Relaxed structures from a DFT study of an O vacancy near the interface of amorphous Al2O3 on amorphous SiO2

They can include metastable forms and reference structures, such as a clean host or a free molecule. Learned potentials proposed many of the starting structures, and made any amorphous part.

A periodic cell (Al104O295Si70), relaxed in HSE06:
469
Lattice="11 11 0 -11 11 0 0 0 24.3453" pbc="T T T"
Al 2.37 19.427 0.046
Al 2.54 2.828 0.099
Al -5.559 11.962 0.116
Al 5.361 12.036 0.113
Al 2.467 13.875 0.115
Si -3.899 7.37 0.245
O 2.873 17.332 0.213
O 1.038 1.913 0.317
O 3.046 6.084 0.311
Si 7.057 7.443 0.276
O -6.826 8.715 0.347
O 3.961 8.857 0.284
O 0.97 12.978 0.277
Si -2.121 5.118 0.414
Si -2.161 16.2 0.416
O -6.84 13.126 0.46
O 4.059 13.168 0.479
O -8.638 10.299 0.598
O 2.166 10.483 0.599
Al -5.045 15.835 0.599
Al 5.992 15.797 0.584
Al -10.155 11.199 0.779
Al 0.498 11.315 0.816
Al -0.495 13.857 0.817
Al -0.464 2.782 0.86
Al -1.14 7.72 1.128
O -3.389 15.369 1.138
O -3.364 4.324 1.158
O -4.96 6.52 1.184
O 6.013 6.552 1.198
O -2.91 8.264 1.212
O 8.056 8.33 1.246
O -1.309 12.358 1.205
O 9.466 12.507 1.208
Al -1.18 18.789 1.222
O 1.781 8.038 1.544
Al 3.672 10.171 1.541
O -1.452 6.02 1.617
Al -7.177 10.024 1.598
O -1.497 17.064 1.646
O -5.839 11.168 1.726
O 5.084 11.218 1.714
O 1.865 19.009 1.697
O 2.63 3.516 1.755
O 2.586 14.64 1.756
Al 2.393 6.388 1.882
Al 2.368 17.328 1.936
O -5.585 15.084 2.078
O 5.413 15.09 2.07
Al -6.807 13.875 2.154
Al 4.139 13.94 2.161
O -0.073 3.508 2.418
O -0.138 14.549 2.386
O -0.51 8.469 2.537
O -10.372 10.868 2.533
Al -2.442 12.209 2.534
O 0.511 10.834 2.557
Al 8.496 12.262 2.579
O -0.484 19.527 2.596
O -3.469 10.796 2.744
Al -3.57 9.05 2.803
Al 7.396 9.101 2.841
Al 1.199 9.177 2.825
O 7.46 10.843 2.766
O 1.209 5.521 2.851
Al -5.58 6.754 2.919
Al 5.4 6.787 2.938
O -5.178 8.431 2.95
O 1.156 16.525 2.904
Al 1.256 20.192 2.885
Al -3.878 4.1 3
Al -0.665 5.128 2.961
O 5.812 8.451 2.992
O -3.875 13.238 3.007
Al -3.894 15.102 2.985
Al -0.714 16.162 2.978
O 3.004 9.89 3.131
O 7.07 13.265 3.104
Al 1.546 3.673 3.16
O 3.645 6.51 3.198
O -7.922 9.875 3.177
Al -5.041 11.833 3.24
Al 5.9 11.864 3.243
Al 1.478 14.681 3.181
O 3.668 17.428 3.189
O -6.558 12.959 3.632
O 4.38 12.987 3.616
O -2.243 4.382 3.668
O -2.275 15.4 3.68
Al 0.315 0.885 3.941
O 1.65 2.003 3.94
O -4.651 5.588 3.923
O 1.616 12.996 3.89
O -4.678 16.594 3.925
Al 0.298 11.862 3.962
O 9.584 12.339 3.983
O -1.419 12.358 3.975
O -2.604 8.366 4.076
O 8.394 8.403 4.083
O -0.797 6.231 4.311
Al -0.816 7.957 4.295
O -0.843 17.264 4.324
Al -0.809 18.994 4.332
O 2.782 4.078 4.402
O 2.723 15.071 4.422
O 0.952 8.536 4.468
O 0.976 19.545 4.519
Al 3.829 10.287 4.639
Al -7.124 10.29 4.682
O -5.427 10.813 4.666
O 5.515 10.837 4.661
Al 3.027 5.764 4.761
Al 3.027 16.746 4.787
Al -7.84 13.342 4.985
Al 3.125 13.34 4.976
Al -1.854 5.165 5.328
Al -1.89 16.189 5.338
Al -1.607 2.361 5.418
O -0.157 3.319 5.418
Al -1.614 13.369 5.418
O -0.155 14.32 5.405
O -10.755 10.893 5.464
O 0.239 10.874 5.474
O -7.431 8.804 5.615
O 3.532 8.813 5.585
O -7.994 11.53 5.606
O 2.964 11.53 5.575
O 4.383 5.727 5.83
Al -4.776 5.923 5.753
Al -3.105 8.193 5.788
Al 7.875 8.215 5.789
O 4.406 16.694 5.815
Al -4.801 16.941 5.751
Al 1.844 8.334 5.935
O -2.643 3.639 6.047
O -2.995 6.368 5.974
O -3.022 17.389 5.988
Al 1.883 19.331 5.971
O 1.975 6.595 6.098
O 6.088 7.734 6.148
O -3.021 10.019 6.097
O 7.959 10.039 6.099
O -2.646 14.647 6.053
O 1.998 17.59 6.128
O -4.888 7.712 6.167
O -1.162 8.318 6.171
Al -4.485 11.017 6.219
Al 6.483 11.028 6.206
O -1.177 19.342 6.18
Al -1.31 10.41 6.443
Al 9.682 10.423 6.437
Al 1.592 11.139 6.595
Al -9.402 11.153 6.586
O -4.43 12.659 6.583
O 6.551 12.663 6.592
O -0.709 5.471 6.728
O -1.512 12.221 6.733
O 9.486 12.226 6.743
O -7.49 13.971 6.682
O 3.509 13.961 6.671
O -0.727 16.48 6.723
Al -6.261 8.52 6.888
Al 4.706 8.533 6.861
Al -0.034 3.916 7.031
Al -0.038 14.931 7.016
O -4.923 15.588 7.002
O 6.093 15.585 7.015
Al -3.91 14.167 7.146
Al 7.102 14.159 7.147
O 5.576 9.999 7.244
Al 4.32 4.555 7.267
O 1.68 9.497 7.342
O -5.391 9.99 7.259
Al 4.334 15.541 7.262
O -9.302 9.515 7.351
Al -1.19 6.903 7.611
Al -1.198 17.913 7.614
O 1.265 1.454 7.705
O 1.532 4.233 7.687
O 1.261 12.45 7.696
O 1.531 15.233 7.671
Al 1.824 5.948 7.805
Al 1.834 16.941 7.852
O -0.888 10.474 8.182
O 10.108 10.472 8.178
Al 2.504 13.809 8.233
Al -0.497 1.302 8.328
Al 2.508 2.813 8.254
O 3.512 5.87 8.335
Al -0.5 12.308 8.322
O 3.54 16.865 8.327
O -0.884 3.098 8.375
O -0.889 14.104 8.36
O 0.461 6.953 8.459
O -2.242 8.114 8.515
O -6.999 8.745 8.518
O 3.982 8.736 8.499
O 0.45 17.962 8.455
O -2.263 19.116 8.506
O -2.294 5.696 8.747
O -2.305 16.701 8.748
O -3.656 14.304 8.946
O 7.354 14.296 8.947
Al -8.562 9.386 9.014
Al 2.419 9.362 9.012
Al -5.296 9.6 9.003
Al 5.689 9.598 8.983
O -6.753 14.62 8.969
O 4.251 14.61 8.96
Al -2.074 9.706 9.226
Al 8.91 9.709 9.21
Al -2.029 4.046 9.335
O -3.686 10.384 9.324
O 7.299 10.386 9.305
Al -2.032 15.05 9.327
Al -3.257 6.998 9.415
Al -3.275 18.001 9.41
O -4.779 7.915 9.633
O 6.203 7.92 9.629
O -5.953 11.103 9.724
O 5.034 11.095 9.713
Al 5.826 14.647 9.823
Al -5.18 14.655 9.834
O 1.927 13.722 9.923
O 1.934 2.72 9.95
O 2.41 10.84 9.961
O -8.575 10.854 9.978
Al 3.701 5.339 10.129
Al 3.717 16.331 10.117
O 1.75 16.454 10.148
O -0.175 1.02 10.167
O 1.748 5.44 10.208
Al 0.676 6.86 10.238
O -0.175 12.031 10.162
Al 0.672 17.88 10.235
O 1.888 8.194 10.315
O 1.898 19.204 10.296
O -5.395 16.298 10.387
O 5.613 16.286 10.385
Al -4.34 11.636 10.514
Al 6.649 11.631 10.504
O -1.481 9.868 10.832
O 9.499 9.859 10.818
Al -9.43 12.231 10.815
Al 1.573 12.234 10.796
O -1.237 4.158 10.883
O -2.714 12.217 10.91
O 8.277 12.21 10.901
O -1.218 15.163 10.867
O -3.22 6.736 11.144
O 3.993 6.863 11.137
Al -6.982 10.823 11.122
Al 4.006 10.808 11.105
O -5.088 13.402 11.098
O 5.908 13.402 11.092
O -3.228 17.757 11.141
O 4.004 17.857 11.119
Al -5.14 6.96 11.229
Al 5.848 6.973 11.232
O -0.682 7.24 11.182
Si -1.353 11.415 11.194
Si 9.636 11.403 11.184
O -0.686 18.257 11.182
Al 1.533 3.949 11.304
Al 1.514 14.957 11.255
Si 2.913 7.967 11.64
Si 2.931 18.971 11.611
O 3.34 4.147 11.686
O 3.316 15.152 11.665
O -7.305 9.306 11.867
O 3.664 9.312 11.888
O -5.195 10.916 11.944
O 5.792 10.912 11.933
Si -1.943 7.06 12.149
O -7.931 11.955 12.097
O 3.071 11.971 12.052
Si -1.951 18.078 12.146
O 0.931 2.352 12.19
O -3.425 3.982 12.226
O 0.938 13.369 12.168
O -3.402 14.972 12.198
Si -1.843 4.279 12.377
Si -1.825 15.291 12.362
Si -4.55 13.953 12.586
Si 6.422 13.958 12.585
O 0.904 15.956 12.584
O 0.935 4.924 12.66
O -0.813 11.627 12.701
O 10.172 11.605 12.693
O 1.984 7.362 12.798
O -4.976 7.739 12.804
O 6.016 7.753 12.806
O 1.994 18.371 12.759
O -1.735 5.735 13.046
O -1.746 16.746 13.032
O -2.413 8.229 13.154
O -2.422 19.236 13.164
Si -0.236 1.99 13.295
Si 3.737 4.037 13.277
Si -0.214 13.016 13.291
O -5.661 14.865 13.327
O 5.299 14.864 13.315
Si 3.697 15.024 13.261
O -1.294 3.174 13.383
O -1.273 14.197 13.38
Si -4.893 11.24 13.5
Si 6.082 11.244 13.489
O -4.124 12.683 13.496
O 6.841 12.689 13.497
Si 1.669 5.967 13.61
Si 1.64 16.98 13.554
Si -7.74 12.119 13.723
Si 3.233 12.101 13.683
Si -3.908 8.395 13.809
Si 7.08 8.414 13.811
O 3.126 5.324 14.046
O -7.861 13.705 14
O 3.109 13.685 13.98
O 3.068 16.304 14.028
O -4.099 10.003 14.113
O 6.894 10.023 14.106
O -6.323 11.511 14.194
O 4.643 11.496 14.175
O 2.121 11.211 14.428
O -8.826 11.263 14.534
O 0.123 1.73 14.832
O 0.174 12.779 14.831
O 0.691 17.406 14.767
O 0.757 6.354 14.869
O -3.944 7.723 15.281
O 7.025 7.771 15.294
Si -9.926 11.713 15.631
Si 1.07 11.668 15.571
O 0.222 10.444 16.137
Si 0.008 17.543 16.204
O 0.325 21.431 16.21
Si 0.058 6.558 16.294
O -0.575 8.042 16.435
O -1.194 16.481 16.447
O -0.588 19.034 16.429
O -1.119 5.498 16.618
O 1.876 12.333 16.777
O -9.233 12.527 16.815
Si -4.111 7.861 16.876
Si 6.887 7.897 16.892
O -5.555 7.248 17.279
O 5.435 7.32 17.32
Si -0.293 9.401 17.252
O -3.933 9.453 17.289
O 7.13 9.477 17.339
O 1.157 17.265 17.291
Si -0.259 20.37 17.271
O 1.176 6.377 17.431
O -3.12 6.839 17.64
O -2.86 12.212 17.579
O -3.164 17.782 17.583
O 8.251 12.267 17.673
O 1.703 14.724 17.721
Si -2.151 16.547 17.76
Si -2.102 5.62 17.91
O -7.763 8.285 17.923
O 3.222 8.321 17.934
O -2.804 15.041 17.936
O 1.584 3.845 17.978
O -2.791 4.124 18.024
O -1.568 9.996 18.023
O 9.491 10.01 18.044
Si -3.046 10.614 18.049
Si 8.027 10.651 18.098
Si 1.91 13.19 18.12
Si 1.813 2.283 18.216
Si -6.757 7.072 18.309
Si 1.868 16.226 18.277
O 3.431 16.659 18.287
O 3.428 5.712 18.395
Si 4.241 7.13 18.356
O 0.746 9.105 18.439
Si 1.843 5.356 18.467
O 0.753 19.992 18.455
Si -2.974 13.544 18.568
Si 8.081 13.62 18.641
O 3.352 12.986 18.826
O -7.736 13.032 18.888
Si -8.749 8.983 18.986
Si 2.231 9.002 18.999
O -1.251 17.039 19.017
O 0.731 1.624 19.248
O -1.271 6.133 19.22
O -8.294 10.493 19.21
O 0.818 12.605 19.19
O -4.444 13.322 19.246
O 2.735 10.48 19.3
O 6.598 13.349 19.264
O -3.715 10.79 19.525
O 7.37 10.827 19.58
O 1.122 16.242 19.723
O -1.898 13.43 19.8
O -1.867 2.624 19.897
O 1.137 5.51 19.933
O -6.271 7.224 19.864
O 4.725 7.31 19.905
Si -7.667 11.783 19.916
Si 3.411 11.787 19.914
Si -4.645 11.975 20.142
O 4.919 11.444 20.218
O -6.153 11.462 20.23
Si 6.411 12.005 20.165
O 2.306 8.08 20.337
Si -0.326 16.713 20.302
O 2.358 19.112 20.346
Si -0.314 5.973 20.556
Si 0.886 12.345 20.805
Si 0.806 1.388 20.864
Si -7.328 7.5 21.067
Si 3.639 7.523 21.099
O -1.249 15.655 21.1
O -8.612 12.151 21.203
O 2.472 12.223 21.184
Si -1.349 14.076 21.193
Si -1.321 3.237 21.306
O -1.156 4.827 21.349
O -0.068 0.167 21.418
O 0.095 11.062 21.362
O -0.03 17.818 21.405
O 0.164 13.592 21.507
O 0.178 2.684 21.579
O -4.314 12.311 21.66
O 6.687 12.397 21.675
O -1.002 8.847 21.903
O 3.366 17.189 21.939
O 3.412 6.205 21.984
O -6.7 8.62 22.044
O 4.222 8.71 22.026
O -1.088 19.969 22.127
Si -0.038 7.63 22.422
O -2.285 13.661 22.437
O -2.328 2.799 22.487
Si -0.843 10.343 22.48
Si 10.072 10.487 22.618
O -2.28 11.052 22.65
Si -0.007 18.86 22.62
O 1.455 8.166 22.847
O 8.636 11.183 22.822
Si -3.191 12.373 22.792
Si 7.754 12.525 22.858
O 1.5 19.347 22.932
O 2.593 3.967 23.186
Si 3.512 5.28 23.317
Si -5.948 9.131 23.341
Si 4.948 9.207 23.343
O 5.101 10.774 23.345
O 2.472 15.067 23.254
Si 3.418 16.355 23.319
O -5.844 10.697 23.355
O -4.552 8.32 23.503
O -5.931 15.835 23.514
O 6.328 8.388 23.581
O 4.946 15.893 23.607
O -3.068 6.153 23.878
O -0.64 7.256 23.898
O -3.057 17.277 23.892
O -0.203 10.268 23.965
O -0.542 18.346 24.056
O -0.218 21.422 24.052
O -3.958 12.556 24.201
O 6.889 12.77 24.198
O -1.086 15.186 24.218
O -0.999 4.141 24.253
Al 2.123 8.772 24.295
